Relaxed surfaces of Zn2SiO4 (I-42d)

Miller indices refer to the conventional cell with roughly a = 7.0 Å, c = 6.4 Å. A slab's termination, or an adsorbate's site, needn't be the most stable one. Unless it was free, the lattice is the bulk crystal's, which may come from another functional.

A (110) slab (24 O, 6 Si and 12 Zn atoms), relaxed in r2SCAN+rVV10:
42
Lattice="5.9008 0 0 -2.4049 5.3885 0 0 0 28.3689" pbc="T T F"
O -1.299 5.268 6.965
O 4.385 0.329 7.265
Zn 0.344 4.99 7.666
Si 3.39 5.358 7.992
Zn 4.151 2.178 8.633
O 3.477 3.972 8.944
O -0.112 1.246 9.062
O 0.642 4.099 9.453
O 2.697 1.265 9.586
Zn 1.14 2.325 10.041
Si 0.541 5.326 10.518
Zn 3.464 4.424 10.883
O 4.309 0.111 11.398
O -0.725 5.109 11.524
O 0.561 2.411 11.93
O 3.151 2.852 12.048
Zn 4.71 1.729 12.458
Si 1.8 2.666 12.964
Zn -0.23 4.941 13.419
O 1.427 3.989 13.851
O 2.054 1.42 13.993
O 5.004 1.42 14.376
O -1.523 3.989 14.518
Zn 2.721 4.941 14.95
Si -1.15 2.666 15.405
Zn 1.76 1.729 15.911
O 0.201 2.852 16.321
O 3.511 2.411 16.439
O 2.225 5.109 16.845
O 1.359 0.111 16.971
Zn 0.514 4.424 17.486
Si 3.491 5.326 17.851
Zn 4.091 2.325 18.328
O -0.253 1.265 18.782
O 3.593 4.099 18.916
O 2.838 1.246 19.307
O 0.527 3.972 19.424
Zn 1.201 2.178 19.736
Si 0.439 5.358 20.376
Zn 3.294 4.99 20.703
O 1.435 0.329 21.104
O 1.651 5.268 21.404

A (101) slab (48 O, 12 Si and 24 Zn atoms), relaxed in r2SCAN+rVV10:
84
Lattice="7.0008 0 0 0 9.5009 0 0 0 28.1388" pbc="T T F"
O 5.724 3.688 7.896
O 2.162 8.625 7.9
Zn 1.908 1.169 8.033
Zn 5.211 5.436 8.126
Zn 0.235 8.212 8.105
O 4.969 8.411 8.056
O 1.487 3.442 8.157
O 0.017 1.382 8.294
O 3.501 6.251 8.295
O 6.947 6.308 8.434
O 3.662 1.61 8.464
Si 6.992 3.052 8.626
Si 3.499 7.878 8.587
Zn 5.342 0.614 8.836
Zn 2.354 4.843 9.127
Si 3.537 2.07 10.029
Si 0.061 6.578 10.065
O 0.206 8.216 10.148
O 3.58 3.682 10.225
O 3.39 8.166 10.213
O 6.866 3.346 10.255
O 4.866 1.347 10.641
O 2.131 1.448 10.615
O 1.402 5.833 10.583
O 5.648 6.095 10.72
Zn 5.29 4.175 11.022
Zn 1.782 9.042 10.963
Zn 4.579 7.486 11.624
Zn 1.076 2.745 11.651
Zn 5.322 1.057 12.483
Zn 1.858 5.796 12.478
O 5.7 8.659 12.735
O 2.176 3.903 12.791
O 4.884 4.066 12.913
O 1.4 8.842 12.866
O 6.948 1.964 13.045
O 3.464 6.724 13.069
O 3.64 1.747 13.239
O 0.175 6.512 13.21
Si 3.539 3.353 13.511
Si 0.059 8.12 13.473
Zn 2.439 0.462 14.085
Zn 5.94 5.243 14.054
Si 0.039 2.352 14.628
Si 3.559 7.086 14.666
O 0.14 3.958 14.899
O 3.676 8.694 14.929
O 3.448 3.741 15.094
O 6.964 8.482 15.07
O 1.384 1.639 15.226
O 5.677 1.802 15.347
O 4.9 6.364 15.272
O 2.199 6.547 15.404
Zn 1.822 4.648 15.655
Zn 5.359 9.41 15.661
Zn 4.577 2.96 16.487
Zn 1.079 7.72 16.515
Zn 1.79 1.53 17.117
Zn 5.282 6.164 17.176
O 2.147 9.111 17.419
O 5.632 4.257 17.524
O 1.365 4.358 17.498
O 4.902 9.373 17.556
O 0.08 2.023 17.914
O 3.366 2.359 17.884
O 6.89 7.04 17.926
O 3.706 6.99 17.991
Si 0.037 3.635 18.11
Si 3.561 8.628 18.073
Zn 5.854 0.862 19.011
Zn 1.842 5.091 19.303
Si 3.492 2.653 19.513
Si 6.999 7.328 19.552
O 0.162 4.095 19.675
O 3.447 8.898 19.705
O 3.517 4.323 19.845
O 0.001 8.955 19.844
Zn 1.711 0.269 20.013
O 4.987 2.263 19.982
Zn 3.736 6.994 20.033
Zn 5.408 4.536 20.106
O 1.468 6.795 20.083
O 2.224 2.017 20.243
O 5.662 6.581 20.239

A (110) slab (40 O, 10 Si and 20 Zn atoms), relaxed in r2SCAN+rVV10 with the first 28 atoms held:
70
Lattice="5.9008 0 0 -2.4049 5.3885 0 0 0 38.2694" pbc="T T F"
O 4.953 1.446 14.395
O -1.569 4.015 14.529
Zn 2.676 4.964 14.965
Si -1.202 2.694 15.422
Zn 1.694 1.772 15.879
O 0.153 2.898 16.315
O 3.454 2.418 16.449
O 2.252 5.112 16.871
O 1.356 0.204 17.004
Zn 0.492 4.466 17.44
Si 0 0 17.897
Zn 3.878 2.269 18.354
O -0.367 1.321 18.79
O 3.751 4.14 18.924
O 0.8 4.14 19.346
O 2.584 1.321 19.479
Zn 0.928 2.269 19.915
Si 2.95 0 20.372
Zn 3.442 4.466 20.829
O 4.306 0.204 21.266
O -0.699 5.112 21.399
O 0.504 2.418 21.821
O 3.104 2.898 21.954
Zn 4.645 1.772 22.391
Si 1.748 2.694 22.847
Zn -0.275 4.964 23.304
O 1.381 4.015 23.741
O 2.003 1.446 23.874
O -1.339 5.293 6.96
O 4.344 0.345 7.258
Zn 0.302 5.014 7.664
Si 3.348 5.385 7.986
Zn 4.107 2.209 8.636
O 3.439 4.004 8.945
O -0.154 1.279 9.05
O 0.603 4.13 9.455
O 2.654 1.295 9.588
Zn 1.093 2.354 10.041
Si 0.501 5.358 10.52
Zn 3.425 4.456 10.883
O 4.27 0.144 11.4
O -0.765 5.14 11.526
O 0.513 2.443 11.93
O 3.111 2.883 12.046
Zn 4.667 1.755 12.475
Si 1.758 2.697 12.958
Zn -0.275 4.962 13.422
O 1.387 4.016 13.852
O 2.011 1.446 13.98
O 4.961 1.446 24.29
O -1.563 4.016 24.417
Zn 2.675 4.962 24.848
Si -1.192 2.697 25.312
Zn 1.717 1.755 25.795
O 0.161 2.883 26.223
O 3.464 2.443 26.339
O 2.185 5.14 26.743
O 1.319 0.144 26.87
Zn 0.474 4.456 27.387
Si 3.451 5.358 27.749
Zn 4.044 2.354 28.229
O -0.296 1.295 28.682
O 3.554 4.13 28.814
O 2.796 1.279 29.219
O 0.489 4.004 29.324
Zn 1.157 2.209 29.634
Si 0.398 5.385 30.283
Zn 3.253 5.014 30.605
O 1.394 0.345 31.012
O 1.611 5.293 31.309

A (101) slab (80 O, 20 Si and 40 Zn atoms), relaxed in r2SCAN+rVV10 with the first 54 atoms held:
140
Lattice="7.0008 0 0 0 9.5009 0 0 0 37.6046" pbc="T T F"
Si 0 2.31 14.661
Si 3.5 7.06 14.661
O 0.094 3.924 14.909
O 3.595 8.675 14.909
O 3.406 3.781 15.065
O 6.907 8.532 15.065
O 1.358 1.626 15.267
O 4.858 6.376 15.267
O 5.643 1.765 15.394
O 2.143 6.515 15.394
Zn 1.75 4.618 15.689
Zn 5.251 9.369 15.689
Zn 4.604 3.056 16.436
Zn 1.104 7.807 16.436
Zn 1.75 1.495 17.182
Zn 5.251 6.245 17.182
O 5.643 4.348 17.477
O 2.143 9.099 17.477
O 1.358 4.487 17.605
O 4.858 9.238 17.605
O 3.406 2.332 17.806
O 6.907 7.082 17.806
O 0.094 2.189 17.963
O 3.595 6.939 17.963
Si 0 3.803 18.211
Si 3.5 8.554 18.211
Zn 5.897 0.885 18.802
Zn 2.396 5.636 18.802
Si 3.5 2.718 19.394
Si 0 7.468 19.394
O 3.595 4.332 19.642
O 0.094 9.083 19.642
O 6.907 4.189 19.798
O 3.406 8.94 19.798
O 4.858 2.034 20
O 1.358 6.784 20
O 2.143 2.173 20.127
O 5.643 6.923 20.127
Zn 1.75 0.276 20.422
Zn 5.251 5.026 20.422
Zn 1.104 3.465 21.169
Zn 4.604 8.215 21.169
Zn 5.251 1.903 21.915
Zn 1.75 6.653 21.915
O 5.643 0.006 22.21
O 2.143 4.756 22.21
O 1.358 0.145 22.338
O 4.858 4.895 22.338
O 6.907 2.74 22.539
O 3.406 7.49 22.539
O 3.595 2.597 22.696
O 0.094 7.347 22.696
Si 3.5 4.211 22.944
Si 0 8.962 22.944
O 5.681 3.684 7.907
O 2.116 8.622 7.892
Zn 1.865 1.169 8.034
Zn 5.164 5.433 8.122
Zn 0.193 8.212 8.092
O 4.921 8.407 8.054
O 1.442 3.432 8.166
O 6.971 1.372 8.301
O 3.452 6.245 8.293
O 6.898 6.31 8.424
O 3.619 1.597 8.475
Si 6.947 3.041 8.634
Si 3.451 7.873 8.582
Zn 5.301 0.597 8.86
Zn 2.307 4.838 9.134
Si 3.491 2.064 10.037
Si 0.009 6.583 10.055
O 0.154 8.22 10.137
O 3.536 3.677 10.226
O 3.339 8.161 10.208
O 6.82 3.332 10.264
O 2.087 1.443 10.627
O 1.347 5.836 10.579
O 4.819 1.344 10.654
O 5.599 6.097 10.712
Zn 5.248 4.178 11.013
Zn 1.733 9.034 10.959
Zn 4.52 7.474 11.625
Zn 1.016 2.723 11.667
Zn 5.27 1.051 12.496
Zn 1.789 5.794 12.478
O 5.639 8.651 12.73
O 2.125 3.9 12.773
O 4.85 4.061 12.904
O 1.345 8.837 12.861
O 6.909 1.927 13.076
O 3.409 6.7 13.063
O 0.12 6.516 13.231
O 3.595 1.753 13.251
Si 3.491 3.364 13.491
Si 7 8.129 13.475
Zn 2.383 0.468 14.077
Zn 5.898 5.23 14.071
Zn 2.397 1.291 23.534
Zn 5.883 6.053 23.528
Si 6.991 3.157 24.113
Si 3.499 7.893 24.13
O 3.62 0.005 24.374
O 0.095 4.768 24.353
O 3.409 4.594 24.528
O 6.909 9.322 24.542
O 1.35 2.46 24.701
O 4.845 7.185 24.743
O 5.625 2.621 24.831
O 2.139 7.371 24.875
Zn 5.29 0.727 25.127
Zn 1.77 5.47 25.109
Zn 4.516 3.798 25.938
Zn 1.02 8.548 25.98
Zn 1.747 2.343 26.592
Zn 5.233 6.988 26.646
O 2.098 0.424 26.893
O 4.847 0.685 27.026
O 5.587 5.078 26.978
O 1.319 5.177 26.951
O 3.32 3.189 27.34
O 0.036 2.844 27.379
O 6.839 7.861 27.396
O 3.655 7.801 27.468
Si 3.51 9.439 27.55
Si 6.991 4.457 27.568
Zn 5.808 1.683 28.47
Zn 1.801 5.924 28.744
Si 3.446 3.48 28.97
Si 6.952 8.149 29.022
O 0.119 4.924 29.13
O 3.397 0.211 29.181
O 6.952 0.276 29.312
O 3.471 5.149 29.303
O 4.943 3.089 29.439
Zn 1.663 1.088 29.483
Zn 3.693 7.81 29.513
Zn 5.366 5.352 29.57
O 1.42 7.615 29.551
O 2.181 2.837 29.698
O 5.617 7.4 29.713
